Relaxed structures from a DFT study of these cases:
- the Cu-Ti pair (Cu on Al's site and Ti on Al's site) in Al (Fm-3m); 108-site supercell
- Cu on Al's site in Al (Fm-3m); 108-site supercell
- Ti on Al's site in Al (Fm-3m); 108-site supercell

They can include metastable forms, forms that only their symmetry keeps from distorting, and reference structures, such as a clean host or a free molecule. Many lattices were held, and may come from another functional. Learned potentials proposed many of the starting structures, and made any amorphous part.

A supercell with Ti in place of Al (107 Al and 1 Ti atoms), relaxed in r2SCAN:
108
Lattice="0 0 11.9621 11.9621 0 0 0 11.9621 0" pbc="T T T"
Al 0.009 0 0
Al 3.978 0 0
Ti 7.975 0 0
Al 1.994 1.99 0
Al 5.993 1.982 0
Al 9.957 1.982 0
Al 0 3.988 0
Al 3.987 3.988 0
Al 7.975 3.997 0
Al 1.994 5.981 0
Al 5.985 5.981 0
Al 9.965 5.981 0
Al 0 7.974 0
Al 3.987 7.974 0
Al 7.975 7.965 0
Al 1.994 9.972 0
Al 5.993 9.98 0
Al 9.957 9.98 0
Al 1.994 0 1.99
Al 5.993 0 1.982
Al 9.957 0 1.982
Al 3.99 1.985 1.985
Al 7.975 1.982 1.982
Al 11.959 1.985 1.985
Al 1.994 3.99 1.997
Al 5.989 3.985 1.985
Al 9.96 3.985 1.985
Al 0.003 5.981 1.997
Al 3.984 5.981 1.997
Al 7.975 5.981 1.99
Al 1.994 7.972 1.997
Al 5.989 7.978 1.985
Al 9.96 7.978 1.985
Al 3.99 9.977 1.985
Al 7.975 9.98 1.982
Al 11.959 9.977 1.985
Al 0 0 3.988
Al 3.987 0 3.988
Al 7.975 0 3.997
Al 1.994 1.997 3.99
Al 5.989 1.985 3.985
Al 9.96 1.985 3.985
Al 0.002 3.99 3.99
Al 3.985 3.99 3.99
Al 7.975 3.988 3.988
Al 1.994 5.981 3.99
Al 5.978 5.981 3.99
Al 9.972 5.981 3.99
Al 0.002 7.973 3.99
Al 3.985 7.973 3.99
Al 7.975 7.974 3.988
Al 1.994 9.965 3.99
Al 5.989 9.977 3.985
Al 9.96 9.977 3.985
Al 1.994 0 5.981
Al 5.985 0 5.981
Al 9.965 0 5.981
Al 0.003 1.997 5.981
Al 3.984 1.997 5.981
Al 7.975 1.99 5.981
Al 1.994 3.99 5.981
Al 5.978 3.99 5.981
Al 9.972 3.99 5.981
Al 0.003 5.981 5.981
Al 3.985 5.981 5.981
Al 7.975 5.981 5.981
Al 1.994 7.972 5.981
Al 5.978 7.972 5.981
Al 9.972 7.972 5.981
Al 0.003 9.965 5.981
Al 3.984 9.965 5.981
Al 7.975 9.972 5.981
Al 0 0 7.974
Al 3.987 0 7.974
Al 7.975 0 7.965
Al 1.994 1.997 7.972
Al 5.989 1.985 7.978
Al 9.96 1.985 7.978
Al 0.002 3.99 7.973
Al 3.985 3.99 7.973
Al 7.975 3.988 7.974
Al 1.994 5.981 7.972
Al 5.978 5.981 7.972
Al 9.972 5.981 7.972
Al 0.002 7.973 7.973
Al 3.985 7.973 7.973
Al 7.975 7.974 7.974
Al 1.994 9.965 7.972
Al 5.989 9.977 7.978
Al 9.96 9.977 7.978
Al 1.994 0 9.972
Al 5.993 0 9.98
Al 9.957 0 9.98
Al 3.99 1.985 9.977
Al 7.975 1.982 9.98
Al 11.959 1.985 9.977
Al 1.994 3.99 9.965
Al 5.989 3.985 9.977
Al 9.96 3.985 9.977
Al 0.003 5.981 9.965
Al 3.984 5.981 9.965
Al 7.975 5.981 9.972
Al 1.994 7.972 9.965
Al 5.989 7.978 9.977
Al 9.96 7.978 9.977
Al 3.99 9.977 9.977
Al 7.975 9.98 9.98
Al 11.959 9.977 9.977

A supercell with Cu in place of Al and Ti in place of Al (106 Al, 1 Cu and 1 Ti atoms), relaxed in r2SCAN:
108
Lattice="0 0 11.9621 11.9621 0 0 0 11.9621 0" pbc="T T T"
Al 3.981 0.006 0
Al 11.954 0.02 0
Al 2.004 1.996 0
Al 6.019 1.959 0
Ti 9.979 2.004 0
Al 3.996 3.979 0
Al 7.995 3.979 0
Al 11.952 3.978 0
Al 1.993 5.981 0
Al 5.983 5.977 0
Al 9.971 5.991 0
Al 3.989 7.976 0
Al 7.981 7.968 0
Al 11.954 7.984 0
Al 1.989 9.97 0
Al 6.005 9.993 0
Al 9.933 10.006 0
Cu 7.924 11.912 0
Al 9.931 0.016 1.947
Al 7.99 1.956 1.947
Al 1.987 0.009 1.986
Al 6.005 -0.001 1.965
Al 4.001 1.99 1.985
Al 11.947 1.992 1.979
Al 1.993 3.979 1.985
Al 5.991 3.969 1.982
Al 9.967 3.972 1.979
Al 3.987 5.982 1.998
Al 7.983 5.975 1.986
Al 11.954 5.98 1.985
Al 1.995 7.974 1.998
Al 5.983 7.98 1.991
Al 9.964 7.988 1.985
Al 3.992 9.97 1.991
Al 7.974 9.992 1.965
Al 11.944 9.978 1.982
Al 7.982 0.007 3.995
Al 11.947 0.008 3.978
Al 1.996 1.995 3.985
Al 5.99 1.988 3.976
Al 9.966 1.991 3.988
Al 3.99 3.986 3.987
Al 7.983 3.972 3.978
Al 11.953 3.978 3.982
Al 1.994 5.981 3.989
Al 5.979 5.982 3.988
Al 9.97 5.983 3.985
Al 3.99 7.978 3.989
Al 7.972 7.976 3.987
Al 11.961 7.978 3.987
Al 1.994 9.966 3.988
Al 5.978 9.965 3.988
Al 9.963 9.977 3.976
Al 3.988 11.959 3.987
Al 9.969 0.005 5.981
Al 3.99 1.995 5.981
Al 7.979 1.995 5.981
Al 11.96 1.998 5.981
Al 1.998 3.988 5.981
Al 5.978 3.988 5.981
Al 9.973 3.985 5.981
Al 0.001 5.985 5.981
Al 3.988 5.987 5.981
Al 7.972 5.981 5.981
Al 1.999 7.975 5.981
Al 5.976 7.972 5.981
Al 9.97 7.978 5.981
Al 0.001 9.965 5.981
Al 3.985 9.963 5.981
Al 7.971 9.964 5.981
Al 1.994 11.96 5.981
Al 5.976 11.959 5.981
Al 7.982 0.007 7.968
Al 11.947 0.008 7.984
Al 1.996 1.995 7.977
Al 5.99 1.988 7.986
Al 9.966 1.991 7.974
Al 3.99 3.986 7.975
Al 7.983 3.972 7.984
Al 11.953 3.978 7.98
Al 1.994 5.981 7.974
Al 5.979 5.982 7.974
Al 9.97 5.983 7.977
Al 3.99 7.978 7.973
Al 7.972 7.976 7.975
Al 11.961 7.978 7.975
Al 1.994 9.966 7.974
Al 5.978 9.965 7.974
Al 9.963 9.977 7.986
Al 3.988 11.959 7.975
Al 1.987 0.009 9.976
Al 6.005 -0.001 9.997
Al 9.931 0.016 10.015
Al 4.001 1.99 9.978
Al 7.99 1.956 10.015
Al 11.947 1.992 9.983
Al 1.993 3.979 9.977
Al 5.991 3.969 9.981
Al 9.967 3.972 9.983
Al 3.987 5.982 9.964
Al 7.983 5.975 9.976
Al 11.954 5.98 9.977
Al 1.995 7.974 9.964
Al 5.983 7.98 9.971
Al 9.964 7.988 9.978
Al 3.992 9.97 9.971
Al 7.974 9.992 9.997
Al 11.944 9.978 9.981

A supercell with Cu in place of Al and Ti in place of Al (106 Al, 1 Cu and 1 Ti atoms), relaxed in r2SCAN:
108
Lattice="0 0 11.9621 11.9621 0 0 0 11.9621 0" pbc="T T T"
Al 0.008 -0.001 0
Al 3.98 -0.001 0
Cu 7.975 0.045 0
Al 1.994 1.995 0
Al 6.01 1.964 0
Al 9.94 1.964 0
Al 3.993 3.986 0
Al 7.975 3.985 0
Al 11.956 3.986 0
Al 1.994 5.986 0
Al 5.995 5.994 0
Al 9.954 5.994 0
Al 0.002 7.978 0
Al 3.985 7.978 0
Ti 7.975 7.972 0
Al 1.994 9.963 0
Al 6.018 9.984 0
Al 9.931 9.984 0
Al 1.994 0.003 1.998
Al 3.992 1.99 1.992
Al 7.975 1.964 1.965
Al 11.957 1.99 1.992
Al 1.994 3.986 2
Al 5.993 3.984 1.982
Al 9.957 3.984 1.982
Al 3.991 5.99 1.987
Al 7.975 5.994 1.979
Al 11.959 5.99 1.987
Al 1.994 7.974 1.992
Al 5.996 7.98 1.978
Al 9.953 7.98 1.978
Al 3.998 9.963 1.982
Al 7.975 9.984 1.956
Al 11.951 9.963 1.982
Al 6.015 11.961 1.959
Al 9.934 11.961 1.959
Al 0 0.003 3.988
Al 3.987 0.003 3.988
Al 7.975 -0.001 3.995
Al 1.994 1.996 3.991
Al 5.983 1.99 3.983
Al 9.967 1.99 3.983
Al 0 3.984 3.987
Al 3.987 3.984 3.987
Al 7.975 3.986 3.982
Al 1.994 5.977 3.99
Al 5.987 5.99 3.984
Al 9.962 5.99 3.984
Al 3.989 7.975 3.986
Al 7.975 7.978 3.99
Al 11.96 7.975 3.986
Al 1.994 9.969 3.991
Al 5.993 9.963 3.976
Al 9.956 9.963 3.976
Al 1.994 0.001 5.981
Al 5.976 0.003 5.981
Al 9.973 0.003 5.981
Al 0.004 1.996 5.981
Al 3.984 1.996 5.981
Al 7.975 1.995 5.981
Al 1.994 3.984 5.981
Al 5.975 3.986 5.981
Al 9.974 3.986 5.981
Al 0.002 5.977 5.981
Al 3.985 5.977 5.981
Al 7.975 5.986 5.981
Al 1.994 7.974 5.981
Al 5.983 7.974 5.981
Al 9.966 7.974 5.981
Al 0.004 9.969 5.981
Al 3.983 9.969 5.981
Al 7.975 9.963 5.981
Al 0 0.003 7.975
Al 3.987 0.003 7.975
Al 7.975 -0.001 7.967
Al 1.994 1.996 7.971
Al 5.983 1.99 7.98
Al 9.967 1.99 7.98
Al 0 3.984 7.975
Al 3.987 3.984 7.975
Al 7.975 3.986 7.981
Al 1.994 5.977 7.973
Al 5.987 5.99 7.978
Al 9.962 5.99 7.978
Al 3.989 7.975 7.977
Al 7.975 7.978 7.972
Al 11.96 7.975 7.977
Al 1.994 9.969 7.971
Al 5.993 9.963 7.986
Al 9.956 9.963 7.986
Al 1.994 0.003 9.964
Al 3.992 1.99 9.97
Al 7.975 1.964 9.997
Al 11.957 1.99 9.97
Al 1.994 3.986 9.963
Al 5.993 3.984 9.98
Al 9.957 3.984 9.98
Al 3.991 5.99 9.975
Al 7.975 5.994 9.983
Al 11.959 5.99 9.975
Al 1.994 7.974 9.97
Al 5.996 7.98 9.984
Al 9.953 7.98 9.984
Al 3.998 9.963 9.981
Al 7.975 9.984 10.006
Al 11.951 9.963 9.981
Al 6.015 11.961 10.003
Al 9.934 11.961 10.003

A supercell with Cu in place of Al and Ti in place of Al (106 Al, 1 Cu and 1 Ti atoms), relaxed in r2SCAN:
108
Lattice="0 0 11.9621 11.9621 0 0 0 11.9621 0" pbc="T T T"
Al 5.98 5.984 0.003
Al 3.993 7.978 0.005
Al 7.973 7.965 0.002
Al 6.011 9.997 0.003
Al 1.986 0.007 1.992
Al 9.95 0.005 1.963
Al 3.994 1.99 1.989
Al 7.979 1.96 1.957
Al 11.956 1.989 1.997
Al 1.984 3.979 1.993
Al 5.985 3.982 1.992
Al 9.973 3.972 1.987
Al 0.001 5.98 1.996
Al 3.989 5.982 1.999
Al 7.972 5.983 1.998
Al 1.997 7.973 2
Al 5.984 7.981 1.994
Al 9.963 7.981 1.993
Al 3.997 9.97 1.992
Al 7.974 9.99 1.972
Al 11.956 9.972 1.99
Al 6.011 11.959 1.965
Al 11.959 0.004 3.983
Al 1.99 1.997 3.988
Al 5.986 1.99 3.98
Al 9.969 1.989 3.979
Al -0.001 3.982 3.985
Al 3.991 3.989 3.986
Al 7.972 3.986 3.983
Al 1.998 5.983 3.988
Al 5.978 5.986 3.988
Al 9.968 5.984 3.988
Al 3.994 7.976 3.986
Al 7.972 7.976 3.987
Al 11.96 7.976 3.986
Al 1.997 9.962 3.989
Al 5.984 9.968 3.981
Al 9.963 9.969 3.981
Al 3.993 11.958 3.984
Al 7.973 11.96 3.997
Al 1.984 0.008 5.984
Al 9.978 0.01 5.984
Al 0 1.997 5.972
Al 3.986 1.998 5.982
Al 7.975 1.996 5.981
Al 1.984 3.98 5.985
Al 5.977 3.992 5.978
Al 9.979 3.98 5.983
Al 0.001 5.982 5.98
Al 3.987 5.984 5.978
Al 7.973 5.983 5.979
Al 1.998 7.974 5.979
Al 5.978 7.974 5.977
Al 9.968 7.974 5.979
Al 0.001 9.966 5.982
Al 3.989 9.963 5.981
Al 7.972 9.964 5.979
Al 5.98 11.959 5.978
Al 3.986 0.009 7.986
Al 7.978 0.01 7.973
Al 11.957 0.014 7.99
Al 1.977 1.995 7.989
Al 5.984 1.991 7.985
Al 9.976 1.991 7.993
Al 3.984 3.977 7.985
Al 7.978 3.977 7.986
Al 11.957 3.973 7.989
Al 1.984 5.977 7.982
Al 5.977 5.984 7.97
Al 9.979 5.98 7.982
Al -0.001 7.977 7.98
Al 3.991 7.976 7.973
Al 7.972 7.979 7.976
Al 1.984 9.969 7.983
Al 5.985 9.97 7.98
Al 9.973 9.975 7.99
Al 1.979 0.015 9.967
Al 6.011 0.003 9.998
Al 9.955 0.012 9.996
Al 4.003 1.99 9.972
Al 7.967 1.966 9.996
Ti 11.952 1.99 9.972
Al 1.977 3.973 9.967
Al 5.984 3.977 9.971
Al 9.976 3.969 9.971
Al 0 5.99 9.965
Al 3.986 5.981 9.964
Al 7.975 5.981 9.966
Al 1.99 7.974 9.965
Al 5.986 7.982 9.972
Al 9.969 7.983 9.973
Al 3.994 9.973 9.972
Al 7.979 10.005 10.002
Al 11.956 9.965 9.973
Al 1.979 1.995 11.947
Al 9.955 1.966 11.95
Al 11.957 3.972 11.949
Al 0.01 0.011 11.951
Al 3.974 0.009 11.953
Cu 7.99 0.01 11.952
Al 6.011 1.965 11.959
Al 3.986 3.976 11.953
Al 7.978 3.989 11.952
Al 1.984 5.978 11.954
Al 9.978 5.978 11.952
Al 11.959 7.979 11.958
Al 1.986 9.97 11.955
Al 9.95 9.999 11.957
